Relaxed structures: amorphous SiO2/HfO2 with an oxide layer of 75% Sc and 25% Dy

Each slab has the added oxide between SiO2 below and HfO2 above. Learned potentials melted, quenched and relaxed it. DFT then relaxed only its middle, for up to 12 steps.

A slab (Dy2Hf24O108Sc6Si24), relaxed in r2SCAN:
164
Lattice="10.5 0 0 0 10.5 0 0 0 29" pbc="T T F"
O 4.016 4.548 5.477
O 9.2 5.596 5.549
O 1.372 5.433 5.596
O 5.059 8.904 5.558
O 6.581 5.103 5.683
O 3.246 7.139 5.656
O 7.426 7.683 5.722
O 5.934 2.507 5.841
O 7.062 10.428 5.795
O 8.515 2.015 5.944
O 2.529 9.743 5.935
O 0.161 3.307 6.117
Si 5.436 4.038 6.148
Si 2.9 5.617 6.064
Si 7.759 6.128 6.131
O 0.315 0.647 6.247
Si 3.629 8.592 6.228
Si 6.535 8.962 6.224
Si 0.003 4.905 6.27
Si 7.073 1.446 6.374
Si 9.963 1.967 6.647
Si 1.467 10.311 7.02
O 2.956 5.472 7.689
O 7.894 6.068 7.742
O 0.84 8.974 7.738
O 5.168 4.098 7.763
O 10.377 5.223 7.869
O 3.792 8.636 7.864
O 6.391 8.9 7.863
O 7.075 1.338 7.993
O 2.117 0.875 8.093
O 5.305 6.587 8.223
O 9.82 1.981 8.267
Si 4.356 5.309 8.488
O 4.625 1.343 8.572
Si 5.158 8.145 8.605
Si 9.157 5.873 8.722
O 9.958 7.267 9.158
Si 0.625 8.383 9.228
Si 3.219 1.024 9.312
Si 6.085 1.494 9.303
Si 10.103 2.257 9.807
O 4.114 4.838 9.976
O 1.954 7.952 10.022
O 5.924 2.907 10.128
O 8.553 5.42 10.097
O 4.758 8.399 10.152
O 10.217 9.334 10.23
O 0.888 1.297 10.308
O 3.312 2.374 10.413
O 10.483 3.689 10.363
O 3.034 10.404 10.429
O 6.383 0.452 10.53
O 9.075 1.232 10.643
Si 4.528 3.482 10.735
Si 10.317 0.234 10.983
Si 3.306 8.165 10.967
Dy 9.081 7.046 11.401
O 3.606 6.71 11.631
Sc 2.353 1.287 12.036
Si 0.118 3.982 12.007
Si 6.346 0.419 12.19
O 0.076 5.617 12.19
O 4.551 3.853 12.312
O 0.499 0.052 12.425
O 7.278 6.99 12.442
O 2.943 8.919 12.428
O 1.527 3.281 12.506
O 4.797 0.09 12.65
O 9.418 3.163 12.685
O 7.165 9.602 12.719
O 6.665 1.809 12.924
O 9.923 8.279 13.092
Hf 4.439 5.784 13.178
Si 4.161 9.316 13.445
O 5.191 8.012 13.527
Si 6.89 8.142 13.472
Si 10.281 9.721 13.759
O 2.512 1.369 13.935
Dy 0.779 6.53 14.113
O 5.995 5.081 14.191
O 2.777 5.573 14.191
O 9.347 0.405 14.281
Hf 5.973 3.094 14.339
Sc 9.547 2.421 14.46
Sc 2.066 3.505 14.565
O 0.162 4.574 14.698
O 0.961 9.328 14.795
O 7.526 7.96 14.914
O 3.732 9.659 14.923
O 4.009 3.233 15.173
O 7.942 3.395 15.267
Hf 2.226 0.232 15.595
Sc 8.647 5.356 15.699
O 0.856 2.09 15.759
O 9.991 6.962 15.883
O 5.965 1.935 15.977
Sc 7.785 8.224 16.896
O 9.432 9.579 17.139
Hf 4.362 2.768 17.155
O 5.825 4.186 17.162
O 9.526 4.345 17.207
O 6.194 9.227 17.218
O 1.95 9.305 17.158
O 3.203 1.048 17.299
Sc 7.347 2.759 17.286
O 2.385 3.825 17.322
O 7.466 6.133 17.339
Hf 0.319 8.058 17.395
Hf 0.481 2.909 17.641
O 9.061 1.835 17.846
O 1.09 6.438 18.262
O 5.871 1.751 18.392
O 4.2 6.424 18.46
O 9.213 7.425 18.497
Hf 5.898 5.408 18.665
Hf 9.518 0.142 18.811
O 0.873 1.303 18.773
Hf 2.627 5.285 18.795
Hf 5.906 10.333 18.762
Hf 2.367 10.375 18.797
Hf 9.386 5.521 18.853
O 4.263 3.965 19.254
O 0.601 4.147 19.32
O 7.694 4.332 19.293
O 0.636 9.305 19.312
O 4.139 9.562 19.338
O 7.748 9.743 19.352
O 2.446 0.117 20.963
O 5.949 0.116 20.961
O 9.445 0.117 20.966
O 2.447 5.365 20.952
O 5.949 5.366 20.951
O 9.447 5.365 20.95
O 2.447 2.837 21.151
O 5.945 2.838 21.151
O 9.445 2.838 21.152
O 2.447 8.091 21.156
O 5.946 8.09 21.155
O 9.447 8.09 21.156
Hf 0.697 3.951 21.433
Hf 4.196 3.951 21.435
Hf 7.695 3.952 21.433
Hf 0.697 9.205 21.448
Hf 4.197 9.203 21.446
Hf 7.696 9.204 21.447
Hf 2.446 1.368 22.546
Hf 5.946 1.366 22.545
Hf 9.445 1.37 22.547
Hf 2.446 6.613 22.538
Hf 5.946 6.613 22.538
Hf 9.446 6.612 22.538
O 0.697 0.071 22.923
O 4.2 0.069 22.92
O 7.694 0.071 22.922
O 0.696 5.317 22.908
O 4.197 5.317 22.908
O 7.699 5.318 22.908
O 0.696 2.513 22.962
O 4.195 2.511 22.966
O 7.694 2.513 22.964
O 0.696 7.757 22.967
O 4.195 7.757 22.968
O 7.694 7.758 22.966

A slab (Dy2Hf24O108Sc6Si24), relaxed in r2SCAN:
164
Lattice="10.5 0 0 0 10.5 0 0 0 29" pbc="T T F"
O 4.233 2.712 5.427
O 6.726 3.791 5.357
O 1.91 1.123 5.816
O 9.252 4.657 5.853
Si 5.255 3.833 6.042
O 4.84 5.424 6.021
O 0.233 6.815 6.17
O 0.331 9.541 6.192
Si 3.357 1.663 6.343
Si 7.985 3.82 6.385
O 4.16 0.255 6.571
O 8.543 8.26 6.645
O 8.288 2.269 6.703
Si 10.364 5.351 6.808
Si 10.164 8.204 6.805
Si 1.011 0.326 6.918
O 1.026 4.237 6.951
O 6.202 9.382 7.045
O 4.175 7.852 7.177
Si 4.406 6.244 7.386
Si 4.647 9.438 7.424
O 10.489 1.35 7.623
O 2.946 2.609 7.624
O 5.408 3.419 7.639
Si 7.622 9.087 7.698
O 7.623 4.59 7.775
O 3.037 5.492 7.777
Si 8.918 1.454 7.941
Si 2.288 4.052 7.952
O 8.337 10.475 8.035
O 1.908 10.267 8.142
O 9.9 5.67 8.34
O 10.433 8.205 8.419
Si 6.268 4.406 8.628
O 5.475 5.844 8.595
O 4.267 9.809 8.965
O 7.386 8.302 9.084
O 8.599 2.178 9.339
Si 10.288 6.881 9.346
O 1.88 3.93 9.496
Si 2.75 10.1 9.524
O 6.484 3.675 10.044
O 1.144 6.423 10.101
O 2.426 0.859 10.537
O 9.247 7.213 10.518
Si 7.684 7.668 10.546
O 2.522 8.825 10.537
Si 7.787 2.76 10.583
Si 1.784 5.056 10.623
O 6.821 6.403 10.984
O 3.261 5.366 11.249
O 7.262 1.434 11.365
O 7.455 8.877 11.632
O 8.389 3.749 11.674
O 0.92 4.348 11.81
O 4.825 8.789 11.887
Si 3.212 8.769 12.017
Si 2.006 0.935 12.131
Sc 6.816 4.923 12.251
O 0.458 0.994 12.559
Si 6.228 9.109 12.639
O 2.611 2.393 12.729
Si 6.657 1.671 12.85
O 5.616 2.9 12.804
Si 3.505 5.93 12.752
O 2.835 7.407 12.832
O 2.716 10.115 12.81
Si 1.599 3.659 13.079
O 6.072 0.168 13.214
O 5.004 5.809 13.261
O 2.672 4.793 13.721
O 7.784 5.735 13.806
Sc 9.812 1.756 14
O 7.786 2.022 13.993
O 6.402 8.406 14.07
O 0.619 3.277 14.28
Sc 4.314 3.14 14.443
O 10.468 5.933 14.606
Si 8.931 5.85 14.945
O 5.799 4.121 15.232
Dy 6.053 6.383 15.249
O 5.102 1.478 15.343
Sc 5.784 9.896 15.414
O 2.568 0.911 15.546
O 9.989 0.802 15.701
O 8.407 7.176 15.826
Sc 6.852 2.606 15.915
O 4.786 8.035 15.944
O 1.872 8.29 15.939
O 8.605 4.603 16.012
Dy 1.245 4.843 15.957
Sc 1.202 10.151 15.978
O 7.32 0.42 16.153
O 3.215 3.576 16.182
Hf 3.774 1.234 17.048
Hf 3.275 8.098 17.202
Hf 8.732 0.492 17.449
O 2.709 6.052 17.408
O 4.973 10.058 17.438
O 0.346 3.378 17.469
O 5.402 5.718 17.497
O 8.173 2.527 17.591
O 5.415 2.694 17.615
O 0.038 6.07 17.57
Hf 9.191 7.724 17.6
O 10.295 9.527 17.562
O 2.391 10.133 17.8
Hf 3.911 4.323 17.947
Hf 9.067 4.414 18.021
O 7.748 9.077 17.998
O 2.916 2.309 18.491
O 8.112 6.339 18.459
Hf 6.137 9.744 19.133
O 7.623 0.73 19.234
Hf 1.175 2.824 19.211
Hf 6.328 5.968 19.238
Hf 1.32 6.201 19.186
O 2.369 7.945 19.171
Hf 1.049 9.562 19.221
Hf 6.562 2.472 19.252
O 7.57 4.212 19.407
O 2.398 4.537 19.397
O 0.201 0.955 19.54
O 5.43 7.862 19.597
O 10.32 7.887 19.606
O 5.125 0.924 19.749
O 5.072 4.357 19.72
O 10.337 4.461 19.721
O 1.058 2.658 21.34
O 6.308 2.66 21.339
O 1.056 6.148 21.341
O 6.307 6.15 21.341
O 1.054 9.649 21.337
O 6.304 9.654 21.336
O 3.781 2.651 21.54
O 9.029 2.652 21.534
O 3.778 6.148 21.541
O 9.028 6.151 21.537
O 3.776 9.646 21.534
O 9.027 9.652 21.528
Hf 4.89 0.898 21.821
Hf 10.142 0.902 21.82
Hf 4.895 4.4 21.828
Hf 10.145 4.401 21.824
Hf 4.89 7.898 21.823
Hf 10.141 7.901 21.82
Hf 2.306 2.648 22.927
Hf 7.556 2.65 22.924
Hf 2.304 6.146 22.929
Hf 7.556 6.151 22.926
Hf 2.303 9.644 22.924
Hf 7.555 9.65 22.92
O 1.008 0.902 23.294
O 3.448 0.893 23.347
O 6.259 0.904 23.293
O 8.7 0.898 23.345
O 1.011 4.401 23.302
O 6.262 4.403 23.303
O 8.704 4.399 23.347
O 1.008 7.898 23.296
O 6.26 7.905 23.295
O 8.7 7.904 23.346
O 3.454 4.396 23.353
O 3.449 7.898 23.351

A slab (Dy2Hf24O108Sc6Si24), relaxed in r2SCAN:
164
Lattice="10.5 0 0 0 10.5 0 0 0 29" pbc="T T F"
O 2.177 1.953 5.104
O 4.917 3.121 5.366
O 10.025 1.533 5.522
O 7.594 2.522 5.618
O 1.139 9.95 5.624
O 7.888 10.375 5.751
Si 1.027 1.058 5.882
Si 3.613 2.255 5.877
O 4.228 0.771 6.051
O 7.317 7.693 6.148
Si 8.544 1.323 6.167
Si 6.32 3.353 6.203
O 6.665 4.953 6.21
O 0.892 7.412 6.362
O 9.104 5.886 6.483
O 3.289 8.769 6.502
O 0.946 4.78 6.705
Si 1.653 8.799 6.671
Si 7.544 6.204 6.79
Si 7.343 9.203 6.751
Si 0.102 6.146 7.012
Si 4.272 9.977 7.02
O 5.803 9.532 7.143
O 3.107 3.1 7.177
O 1.308 1.248 7.488
O 6.145 2.661 7.681
Si 2.081 4.221 7.712
O 8.712 1.345 7.811
O 8.376 9.32 8.031
O 3.034 5.487 8.068
O 1.35 9.315 8.213
O 3.615 0.023 8.405
O 7.179 6.339 8.369
Si 2.012 0.276 8.599
O 10.498 6.438 8.592
Si 8.544 0.18 8.935
O 1.547 3.632 9.136
O 5.28 4.586 9.08
Si 6.088 3.206 9.197
Si 4.04 5.557 9.296
O 4.7 7.009 9.344
O 7.119 0.507 9.683
Si 6.316 6.955 9.651
O 7.542 3.418 9.92
O 6.528 8.524 10.029
O 9.657 10.418 10.001
O 1.795 0.782 10.086
O 5.103 2.327 10.135
Si 0.001 6.549 10.206
Si 1.803 4.226 10.595
O 3.181 5.111 10.649
O 1.275 7.456 10.68
Si 6.615 9.93 10.765
O 0.453 5.084 10.919
O 6.453 6.142 11.044
O 9.193 6.972 10.996
Si 8.114 3.107 11.436
O 5.303 0.123 11.542
Dy 0.327 0.618 11.54
Si 5.41 1.78 11.607
O 9.576 2.434 11.587
O 1.815 3.191 11.87
O 7.676 9.816 11.988
O 6.896 2.209 12.081
Si 1.802 7.622 12.192
O 3.32 8.201 12.188
O 8.358 4.472 12.321
Sc 7.885 6.428 12.368
O 4.317 2.388 12.634
O 0.882 8.869 12.839
O 2.304 0.82 12.915
Si 2.749 2.362 12.998
Dy 10.491 4.204 13.224
O 1.723 6.353 13.21
Sc 4.561 6.715 13.156
O 6.321 7.559 13.303
Sc 3.452 9.762 13.562
Hf 7.219 9.259 13.754
O 8.988 8.24 13.867
Si 10.419 8.894 14.19
O 2.3 3.109 14.346
O 5.025 5.257 14.318
O 9.564 2.843 14.466
O 5.313 9.976 14.486
O 8.117 5.78 14.638
O 10.38 10.462 14.57
O 6.21 2.716 14.662
O 3.691 7.641 14.737
O 7.766 0.254 14.931
Hf 6.542 4.514 15.198
O 0.156 5.411 15.23
Sc 1.95 6.536 15.402
O 2.756 10.031 15.388
O 0.708 8.255 15.464
Hf 6 1.076 15.695
Hf 9.312 1.401 15.678
Si 9.194 5.689 15.895
Sc 4.214 8.831 16.338
O 0.929 1.617 16.37
Hf 2.478 2.908 16.444
O 4.149 1.86 16.465
O 2.776 4.914 16.502
Hf 1.145 10.073 16.606
O 8.519 4.421 16.691
O 7.568 1.828 16.784
O 9.259 6.908 16.956
O 5.902 4.53 17.113
O 2.76 7.543 17.216
O 9.68 10.496 17.22
O 5.556 7.493 17.285
O 5.449 10.285 17.271
Sc 4.344 5.831 17.459
O 2.588 10.117 18.01
Hf 7.494 3.324 18.054
Hf 4.175 0.925 18.42
O 2.663 2.458 18.514
O 9.217 2.333 18.702
O 5.832 2.29 18.78
Hf 9.466 7.465 18.851
O 0.386 9.037 18.904
Hf 2.498 8.208 19.117
Hf 6.138 8.164 19.078
O 8.001 9.098 19.053
Hf 9.364 0.204 19.16
O 0.639 6.433 19.303
O 4.01 6.455 19.3
O 7.588 6.498 19.308
O 4.346 9.118 19.399
O 7.59 3.844 20.126
O 0.643 3.819 20.256
O 4.127 3.925 20.252
O 7.858 1.133 20.403
O 0.373 1.152 20.353
O 4.096 1.37 20.439
Hf 2.398 2.929 20.559
Hf 5.779 2.924 20.709
Hf 9.425 2.898 20.688
O 2.362 7.329 21.03
O 5.864 7.328 21.024
O 9.376 7.325 21.029
Hf 0.634 5.792 21.228
Hf 4.134 5.795 21.227
Hf 7.638 5.793 21.226
O 2.383 4.806 21.725
O 5.884 4.809 21.724
O 9.382 4.802 21.734
O 2.367 9.9 21.706
O 5.872 9.901 21.695
O 9.367 9.896 21.709
Hf 4.114 0.501 22.243
Hf 0.613 0.498 22.254
Hf 7.615 0.5 22.255
O 2.372 1.836 22.409
O 5.871 1.836 22.411
O 9.373 1.832 22.427
Hf 2.369 8.232 22.835
Hf 5.87 8.237 22.83
Hf 9.373 8.228 22.837
O 0.624 6.977 22.973
O 4.123 6.981 22.967
O 7.623 6.983 22.964
O 4.125 9.423 23.547
O 0.619 9.418 23.555
O 7.613 9.421 23.555

A slab (Dy2Hf24O108Sc6Si24), relaxed in r2SCAN:
164
Lattice="10.5 0 0 0 10.5 0 0 0 29" pbc="T T F"
O 7.251 0.693 5.443
O 4.544 0.043 5.526
O 0.292 7.362 5.473
O 1.915 9.595 5.598
O 9.718 9.804 5.558
O 3.735 7.748 5.668
O 5.562 2.706 5.916
O 0.119 4.393 5.891
Si 0.486 8.895 6.043
Si 3.477 9.357 6.048
Si 5.759 1.071 6.08
Si 8.717 0.44 6.174
O 9.642 1.796 6.173
O 4.323 5.068 6.173
Si 0.344 5.976 6.37
Si 3.5 6.407 6.63
Si 5.507 4.121 6.788
O 1.92 6.02 6.847
Si 10.071 3.192 6.885
O 6.832 5.11 6.92
O 9.479 6.137 7.299
O 8.721 3.647 7.65
O 8.28 10.356 7.646
O 5.866 0.78 7.676
O 0.529 8.757 7.677
O 3.595 9.379 7.677
Si 8.234 5.179 7.787
O 0.654 3.058 8.101
O 4.152 6.838 8.057
O 6.113 8.684 8.062
O 5.189 3.599 8.296
Si 6.819 10.139 8.329
Si 4.563 8.34 8.481
O 0.574 0.648 8.673
Si 0.458 9.596 9.049
Si 0.251 2.08 9.339
O 8.136 5.609 9.33
O 9.201 2.174 9.743
Si 5.284 3.807 9.891
O 6.893 10.411 9.934
O 9.708 9.106 9.969
O 1.767 9.281 9.96
O 0.322 5.483 10.142
O 4.287 8.547 10.051
O 6.789 3.314 10.188
O 4.701 5.235 10.243
Dy 2.54 5.393 10.508
Si 9.275 5.549 10.532
O 1.124 2.357 10.665
O 4.337 2.748 10.746
Si 8.179 2.869 10.814
Si 2.94 8.771 10.953
O 8.857 4.213 11.401
O 8.938 6.924 11.371
Si 9.342 8.464 11.414
Si 7.201 0.164 11.499
O 2.455 7.298 11.518
O 7.886 1.606 11.805
O 8.209 9.463 12.047
O 3.214 9.665 12.236
Si 1.123 2.038 12.266
Si 3.815 3.075 12.269
O 2.97 4.417 12.322
O 0.034 8.593 12.536
O 2.71 1.845 12.571
O 6.045 10.454 12.597
O 0.394 0.655 12.673
O 0.42 3.23 13.041
Sc 4.222 0.461 13.373
O 4.91 2.619 13.362
Sc 1.858 7.314 13.483
Si 0.185 9.859 13.606
O 1.089 5.616 14.145
Si 0.206 4.23 14.314
O 7.07 7.507 14.273
O 3.468 6.682 14.366
O 1.462 9.253 14.422
Dy 7.155 9.648 14.442
O 9.169 4.616 14.455
O 9.527 9.976 14.728
O 4.842 9.12 14.857
O 3.274 0.878 15.106
O 6.184 5.071 15.078
O 6.671 1.3 15.185
Hf 5.328 6.943 15.177
Sc 5.492 3.215 15.3
Hf 8.22 6.06 15.47
O 9.688 7.395 15.518
O 0.98 3.54 15.574
Sc 2.547 5.309 15.744
O 3.636 3.656 15.824
Hf 3.138 9.543 15.905
Sc 2.258 2.209 16.351
Hf 0.065 8.872 16.424
O 1.877 7.918 16.482
O 6.737 7.145 16.746
Si 6.853 1.149 16.803
O 1.341 0.171 16.912
O 4.175 6.664 16.908
O 8.664 5.225 17.198
O 6.366 10.171 17.224
O 8.408 1.348 17.28
O 5.845 2.313 17.359
O 1.782 5.405 17.596
O 3.726 9.991 17.672
O 9.472 8.726 18.048
O 2.368 2.522 18.36
Hf 5.892 6.698 18.446
Hf 2.721 7.166 18.374
O 5.589 4.79 18.495
Hf 1.998 0.097 18.932
O 10.305 3.235 19.028
Hf 8.967 4.771 19.026
O 1.606 8.688 18.957
Hf 5.378 9.899 19.031
Hf 8.921 1.629 19.144
O 4.481 8.029 19.094
Hf 1.683 4.232 19.194
Sc 5.728 3.121 19.278
O 6.909 8.536 19.327
O 7.691 3.239 19.398
O 0.119 0.601 19.705
O 7.116 0.69 19.737
O 3.226 5.666 19.69
O 0.105 5.821 19.734
O 7.632 6.247 19.669
Hf 8.7 8.167 19.698
O 3.839 0.608 19.797
O 1.935 4.457 21.362
O 5.435 4.455 21.36
O 8.932 4.457 21.363
O 1.937 9.707 21.359
O 5.433 9.704 21.361
O 8.932 9.707 21.358
O 1.935 1.734 21.555
O 5.434 1.73 21.555
O 8.934 1.733 21.554
O 1.933 6.982 21.553
O 5.434 6.979 21.555
O 8.933 6.981 21.554
Hf 0.184 0.619 21.842
Hf 3.683 0.616 21.846
Hf 7.183 0.616 21.845
Hf 0.183 5.867 21.846
Hf 3.683 5.866 21.843
Hf 7.183 5.866 21.846
Hf 1.935 3.202 22.946
Hf 5.435 3.201 22.944
Hf 8.934 3.202 22.945
Hf 5.434 8.45 22.944
Hf 1.935 8.452 22.942
Hf 8.934 8.452 22.942
O 0.184 4.495 23.319
O 3.685 4.493 23.317
O 7.181 4.493 23.318
O 0.183 9.745 23.311
O 3.683 9.743 23.318
O 7.184 9.743 23.317
O 0.184 2.054 23.37
O 3.684 2.052 23.372
O 7.185 2.052 23.371
O 0.184 7.305 23.37
O 3.683 7.301 23.368
O 7.184 7.302 23.371

A slab (Dy2Hf24O108Sc6Si24), relaxed in r2SCAN:
164
Lattice="10.5 0 0 0 10.5 0 0 0 29" pbc="T T F"
O 6.674 5.241 5.282
O 9.338 4.465 5.422
O 5.724 2.921 5.526
O 8.583 6.984 5.511
O 5.652 0.36 5.655
O 3.814 4.537 5.737
O 7.84 9.416 5.75
O 0.932 2.723 5.798
O 0.122 8.522 5.753
Si 8.158 5.497 5.911
O 5.369 8.294 5.902
O 1.144 0.239 5.996
Si 5.435 4.437 5.981
O 3.397 1.702 6.089
O 3.029 6.829 6.118
Si 9.041 8.372 6.168
Si 5.002 1.686 6.272
Si 6.322 9.556 6.316
Si 0.051 3.935 6.376
Si 1.845 1.586 6.499
O 1.177 5.092 6.598
O 2.973 9.179 6.643
Si 1.333 9.261 6.6
Si 2.759 5.348 6.699
Si 4.019 7.942 6.734
O 5.596 4.886 7.543
O 8.157 5.403 7.539
O 5.412 1.902 7.817
O 9.838 3.473 7.771
O 8.956 8.503 7.789
O 6.14 9.698 7.934
O 1.737 1.59 8.118
O 4.577 7.365 8.17
O 0.969 8.95 8.157
O 3.217 5.222 8.282
Si 8.679 4.283 8.589
Si 4.744 5.787 8.596
Si 9.995 9.21 8.802
O 9.903 0.354 8.851
O 7.448 3.324 9.047
Si 0.511 1.478 9.164
Si 6.205 2.283 9.18
Si 6.083 10 9.501
O 6.881 0.908 9.73
O 9.554 4.847 9.829
O 5.045 2.877 10.118
O 5.178 5.708 10.105
O 4.598 10.288 10.11
O 9.743 8.633 10.246
O 6.742 8.735 10.262
O 0.569 2.123 10.549
O 7.592 5.639 11.049
Si 9.121 5.263 11.362
Si 6.053 5.637 11.463
Si 4.632 3.055 11.691
Si 4.38 10.491 11.731
Si 9.68 8.235 11.825
O 3.139 3.684 11.88
O 9.87 6.615 11.877
Si 6.618 8.47 11.873
O 2.85 10.085 12.012
O 5.761 4.195 12.166
O 5.933 7.046 12.25
O 4.656 1.523 12.254
O 9.261 4.038 12.404
O 8.168 8.6 12.422
O 5.577 9.594 12.4
O 0.347 9.089 12.502
Dy 0.604 2.665 12.776
O 3.228 6.128 13.194
Si 1.701 9.762 13.18
Si 3.051 4.564 13.352
O 7.739 1.305 13.466
O 1.274 0.765 13.714
O 1.537 4.226 13.852
Sc 8.164 3.06 14.048
O 4.196 3.803 14.181
O 2.336 8.79 14.231
O 9.99 2.623 14.754
Sc 3.226 7.14 14.937
Hf 7.661 10.417 14.91
O 5.668 9.889 15.09
O 9.735 10.106 15.311
O 5.185 6.474 15.381
O 7.253 3.773 15.716
O 7.761 8.447 15.749
Sc 4.341 0.749 15.77
Sc 5.247 4.388 15.775
Hf 0.65 1.093 15.858
O 0.014 6.842 15.877
Dy 0.752 4.736 16.025
O 2.457 0.199 16.229
Sc 5.814 8.13 16.228
O 7.467 1.161 16.32
O 2.687 5.763 16.29
O 4.398 2.576 16.486
O 1.645 2.736 16.493
Hf 9.638 8.403 16.493
O 3.665 8.219 16.802
Hf 8.252 2.735 17.33
O 9.86 1.358 17.468
O 9.669 4.175 17.523
O 4.662 0.198 17.615
O 4.72 4.658 17.745
O 0.656 9.397 17.807
Hf 3.08 2.878 17.992
Hf 3.62 6.443 18.069
O 5.686 7.438 18.124
Hf 2.854 9.634 18.051
O 8.869 7.852 18.311
O 1.984 4.494 18.532
O 2.041 1.148 18.779
O 6.898 2.689 18.768
O 2.2 7.691 18.919
Hf 0.141 0.81 19.268
Sc 0.131 4.33 19.34
Hf 5.579 0.624 19.357
Hf 7.098 7.726 19.445
Hf 0.228 7.882 19.403
O 6.943 9.758 19.432
Hf 5.812 4.392 19.46
O 7.204 5.73 19.632
O 4.399 2.56 19.701
O 9.786 2.524 19.841
O 4.079 9.784 19.814
O 4.329 5.863 19.893
O 10.002 6.108 19.89
O 9.839 9.603 19.973
O 0.403 0.804 21.503
O 5.651 0.796 21.498
O 0.396 4.313 21.5
O 5.645 4.299 21.493
O 0.404 7.818 21.51
O 5.653 7.794 21.501
O 3.122 0.802 21.695
O 8.372 0.803 21.699
O 3.116 4.302 21.686
O 8.368 4.308 21.693
O 3.122 7.805 21.698
O 8.374 7.807 21.705
Hf 4.232 2.553 21.975
Hf 9.482 2.557 21.98
Hf 4.236 6.051 21.976
Hf 9.486 6.057 21.989
Hf 4.237 9.553 21.982
Hf 9.49 9.557 21.994
Hf 1.649 0.806 23.088
Hf 6.898 0.8 23.086
Hf 1.648 4.306 23.083
Hf 6.894 4.301 23.081
Hf 1.654 7.807 23.093
Hf 6.899 7.8 23.09
O 0.348 2.564 23.454
O 2.792 2.556 23.505
O 5.597 2.552 23.452
O 8.039 2.553 23.505
O 5.601 6.045 23.455
O 8.044 6.05 23.514
O 0.355 6.061 23.463
O 2.798 6.051 23.504
O 5.602 9.549 23.459
O 0.354 9.565 23.474
O 2.797 9.557 23.51
O 8.044 9.554 23.516

A slab (Dy2Hf24O108Sc6Si24), relaxed in r2SCAN:
164
Lattice="10.5 0 0 0 10.5 0 0 0 29" pbc="T T F"
O 9.456 5.36 5.414
O 6.75 5.894 5.435
O 4.896 7.964 5.409
O 4.37 0.25 5.71
O 0.571 7.324 5.71
O 1.628 4.806 5.796
O 2.514 9.02 5.811
O 4.18 5.397 5.867
Si 5.356 6.507 6.028
Si 0.357 5.767 6.149
Si 4.083 9.208 6.134
O 6.089 2.103 6.176
O 3.513 2.834 6.155
Si 8.049 5.33 6.24
O 0.042 10.028 6.164
Si 1.043 8.726 6.37
Si 4.574 1.642 6.528
Si 3.06 4.377 6.468
O 7.927 3.803 6.749
O 8.487 1.21 6.945
Si 7.349 2.369 7.157
Si 9.803 0.37 7.368
O 8.207 6.273 7.561
O 5.62 6.753 7.611
O 4.476 9.098 7.714
O 0.142 5.611 7.77
O 1.114 8.47 7.962
O 4.504 1.344 8.132
O 0.369 1.413 8.072
O 2.906 4.525 8.092
Si 4.758 7.742 8.549
O 9.441 9.755 8.496
O 6.78 2.412 8.693
Si 9.351 6.058 8.675
O 3.315 7.041 8.715
Si 0.017 8.71 9.12
Si 5.553 1.573 9.33
Si 2.978 5.569 9.382
O 9.547 7.47 9.37
Si 0.565 1.336 9.691
O 6.27 0.227 9.899
O 9.389 5.012 9.9
O 5.398 8.214 9.946
O 1.539 5.446 10.118
O 2.067 1.318 10.162
O 4.565 2.146 10.471
O 0.789 8.995 10.49
O 9.809 1.29 10.577
O 4.065 5.375 10.578
Si 5.518 9.581 10.818
Si 0.143 5.349 10.924
Si 3.419 1.214 11.137
O 4.023 10.198 11.138
O 10.401 6.678 11.758
O 0.129 4.09 11.935
Si 0.262 8.275 11.948
O 5.611 3.901 12.034
Dy 8.379 0.37 12.124
Si 4.848 5.347 12.06
O 6.514 9.404 12.06
O 9.414 9.043 12.232
O 5.976 6.476 12.259
O 2.992 1.778 12.563
O 6.861 1.72 12.878
O 1.511 8.241 12.932
O 8.051 4.126 13.022
Si 6.582 3.245 13.128
O 9.713 2.131 13.242
Si 9.637 3.752 13.157
O 3.865 5.427 13.414
Sc 6.329 7.942 13.503
O 4.38 8.341 13.866
Sc 2.77 7.203 13.988
Si 2.68 1.669 14.158
O 1.236 0.922 14.321
O 9.162 10.492 14.447
Si 10.172 1.225 14.549
O 10.055 4.571 14.493
O 8.073 7.431 14.546
O 6.096 3.751 14.615
O 2.67 3.149 14.843
O 3.753 0.733 14.883
Dy 7.774 5.362 15.055
O 6.31 9.408 15.248
Sc 4.351 4.695 15.382
Hf 4.325 9.456 15.548
O 2.502 5.738 15.572
O 5.838 6.197 15.627
Sc 8.177 9.146 15.632
O 2.602 8.334 15.731
O 9.963 2.159 15.827
Sc 1.119 4.216 15.758
O 8.269 0.014 17.307
O 4.339 2.906 17.314
O 8.005 5.406 17.343
Hf 2.567 7.084 17.292
O 4.508 8.105 17.285
O 4.341 0.235 17.444
O 1.297 3.024 17.375
O 0.646 5.489 17.382
O 7.944 7.939 17.377
O 4.281 5.555 17.46
O 0.668 8.025 17.47
O 0.961 0.433 17.599
O 7.777 2.606 17.553
Hf 6.083 6.775 17.644
Hf 9.605 1.56 17.741
Hf 2.709 1.619 17.892
Sc 6.008 1.722 17.862
Hf 9.615 6.826 17.983
Hf 7.857 4.085 18.979
Hf 0.983 4.239 19.033
Hf 4.325 4.231 19.007
O 2.655 8.348 18.994
Hf 4.427 9.408 19.017
Hf 7.892 9.434 19.013
Hf 0.878 9.452 18.994
O 9.718 3.082 19.093
O 6.159 8.28 19.141
O 6.044 3.093 19.297
O 6.175 5.586 19.334
O 6.196 0.321 19.388
O 2.702 2.982 19.391
O 2.579 5.563 19.418
O 9.59 8.295 19.371
O 2.711 0.322 19.487
O 9.615 0.33 19.475
O 9.619 5.551 19.508
O 0.893 4.427 21.122
O 4.4 4.428 21.124
O 7.894 4.425 21.126
O 0.893 9.677 21.122
O 4.403 9.677 21.123
O 7.894 9.675 21.126
O 0.893 1.701 21.315
O 4.396 1.702 21.317
O 7.892 1.7 21.323
O 0.895 6.952 21.314
O 4.397 6.952 21.318
O 7.896 6.951 21.32
Hf 2.645 0.588 21.606
Hf 6.144 0.585 21.611
Hf 9.643 0.586 21.609
Hf 2.646 5.838 21.606
Hf 6.146 5.835 21.61
Hf 9.644 5.837 21.608
Hf 0.894 3.172 22.704
Hf 4.395 3.171 22.706
Hf 7.894 3.171 22.709
Hf 0.897 8.422 22.704
Hf 4.399 8.422 22.707
Hf 7.897 8.421 22.709
O 2.643 2.024 23.13
O 6.142 2.021 23.136
O 9.645 2.023 23.133
O 2.644 4.464 23.076
O 6.144 4.462 23.083
O 9.643 4.464 23.08
O 2.646 7.274 23.131
O 6.146 7.271 23.136
O 9.648 7.273 23.132
O 2.646 9.714 23.075
O 6.145 9.712 23.085
O 9.645 9.714 23.081
